Relaxed crystal structures

K2BeSiS4 (P2/c), relaxed in r2SCAN:
{"group": "P2/n", "cell": {"a": 7.087, "b": 11.19, "c": 5.395, "beta": 113.98}, "sites": [["K", "2f", 0.75, 0.1102, 0.25], ["K", "2e", 0.75, 0.3915, 0.75], ["Be", "2f", 0.75, 0.7443, 0.25], ["Si", "2e", 0.75, 0.7506, 0.75], ["S", "4g", 0.93, 0.8508, 0.0999], ["S", "4g", 0.5679, 0.645, 0.895]]}

BeIn2SiS4 (P2/c), relaxed in r2SCAN:
{"group": "P2/n", "cell": {"a": 7.046, "b": 10.968, "c": 5.426, "beta": 114.68}, "sites": [["In", "2f", 0.75, 0.1189, 0.25], ["In", "2e", 0.75, 0.3969, 0.75], ["Be", "2f", 0.75, 0.7453, 0.25], ["Si", "2e", 0.75, 0.7509, 0.75], ["S", "4g", 0.9307, 0.8525, 0.1022], ["S", "4g", 0.5663, 0.6428, 0.8937]]}

BeIn2SiS4 (P-1), relaxed in r2SCAN:
{"group": "P-1", "cell": {"a": 8.134, "b": 10.424, "c": 5.521, "alpha": 98.21, "beta": 121.13, "gamma": 98.82}, "sites": [["In", "2i", 0.7162, 0.0933, 0.3083], ["In", "2i", 0.7744, 0.4049, 0.6787], ["Be", "2i", 0.7524, 0.7471, 0.2619], ["Si", "2i", 0.761, 0.7557, 0.7624], ["S", "2i", 0.9054, 0.9019, 0.1731], ["S", "2i", 0.5651, 0.8141, 0.3842], ["S", "2i", 0.6082, 0.6017, 0.8521], ["S", "2i", 0.9472, 0.6883, 0.641]]}

K2BeSiS4 (P2/c), relaxed in r2SCAN:
{"group": "P2/c", "cell": {"a": 6.704, "b": 5.374, "c": 13.33, "beta": 122.51}, "sites": [["K", "4g", 0.6441, 0.2426, 0.4369], ["Be", "2e", 0, 0.5143, 0.25], ["Si", "2e", 0, 0.0094, 0.25], ["S", "4g", 0.072, 0.2603, 0.389], ["S", "4g", 0.2835, 0.7641, 0.2976]]}

Rb2BeSiS4 (C2/c), relaxed in r2SCAN:
{"group": "C2/c", "cell": {"a": 10.159, "b": 10.112, "c": 15.29, "beta": 100.4}, "sites": [["Rb", "8f", 0.4653, 0.1823, 0.1048], ["Rb", "8f", 0.2159, 0.9414, 0.1022], ["Be", "8f", 0.098, 0.3186, 0.1792], ["Si", "8f", 0.146, 0.074, 0.3326], ["S", "4e", 0, 0.9462, 0.25], ["S", "4e", 0, 0.4401, 0.25], ["S", "8f", 0.2171, 0.4374, 0.0926], ["S", "8f", 0.2448, 0.1929, 0.2516], ["S", "8f", 0.0416, 0.1894, 0.4148]]}

K2BeSiS4 (C2/c), relaxed in r2SCAN:
{"group": "C2/c", "cell": {"a": 10.048, "b": 10.001, "c": 14.64, "beta": 100.8}, "sites": [["K", "8f", 0.4659, 0.181, 0.1079], ["K", "8f", 0.2184, 0.9417, 0.1064], ["Be", "8f", 0.0976, 0.319, 0.1749], ["Si", "8f", 0.1475, 0.0734, 0.3371], ["S", "4e", 0, 0.9441, 0.25], ["S", "4e", 0, 0.4416, 0.25], ["S", "8f", 0.2146, 0.4353, 0.0845], ["S", "8f", 0.2468, 0.1931, 0.2524], ["S", "8f", 0.0425, 0.1892, 0.4226]]}

KCu2SiS4 (Pbcm), relaxed in r2SCAN:
{"group": "Pbcm", "cell": {"a": 5.154, "b": 10.659, "c": 13.738}, "sites": [["K", "4d", 0.4656, 0.3729, 0.25], ["Cu", "8e", 0.7364, 0.5274, -0.0073], ["Si", "4c", 0.7609, 0.25, 0], ["S", "8e", 0.9691, 0.3678, 0.097], ["S", "8e", 0.529, 0.1339, 0.0939]]}

KCu2PS4 (Pbcm), no spin, relaxed in r2SCAN:
{"group": "Pbcm", "cell": {"a": 5.188, "b": 10.68, "c": 13.432}, "sites": [["K", "4d", 0.4542, 0.37, 0.25], ["Cu", "8e", 0.7516, 0.5342, 0.0027], ["P", "4c", 0.7522, 0.25, 0], ["S", "8e", 0.9575, 0.3658, 0.0945], ["S", "8e", 0.5406, 0.1371, 0.0944]]}

K2BeSiS4 (Fddd), relaxed in r2SCAN:
{"group": "Fddd", "origin": 2, "cell": {"a": 5.401, "b": 12.895, "c": 22.392}, "sites": [["K", "16g", 0.125, 0.125, 0.4452], ["Be", "8a", 0.125, 0.125, 0.125], ["Si", "8b", 0.125, 0.125, 0.625], ["S", "32h", 0.1214, 0.2848, 0.927]]}
